Relaxed crystal structures

LiRuO2F2 (I41md), relaxed in r2SCAN:
{"group": "I4_1md", "cell": {"a": 6.394, "c": 6.041}, "sites": [["Ru", "4a", 0, 0, 0], ["Li", "4a", 0, 0, 0.4975], ["O", "8b", 0, 0.2958, 0.031], ["F", "8b", 0, 0.2994, 0.4984]]}

LiRuO2F2 (P-421m), relaxed in r2SCAN:
{"group": "P-42_1m", "cell": {"a": 4.587, "c": 6.029}, "sites": [["Ru", "2c", 0, 0.5, 0.1003], ["Li", "2c", 0, 0.5, 0.604], ["O", "4e", 0.2957, 0.7957, 0.1132], ["F", "4e", 0.305, 0.805, 0.6471]]}

NaRuO2F2 (I41md), relaxed in r2SCAN:
{"group": "I4_1md", "cell": {"a": 6.531, "c": 6.531}, "sites": [["Ru", "4a", 0, 0, 0], ["Na", "4a", 0, 0, 0.5084], ["O", "8b", 0, 0.2939, 0.0438], ["F", "8b", 0, 0.3104, 0.477]]}
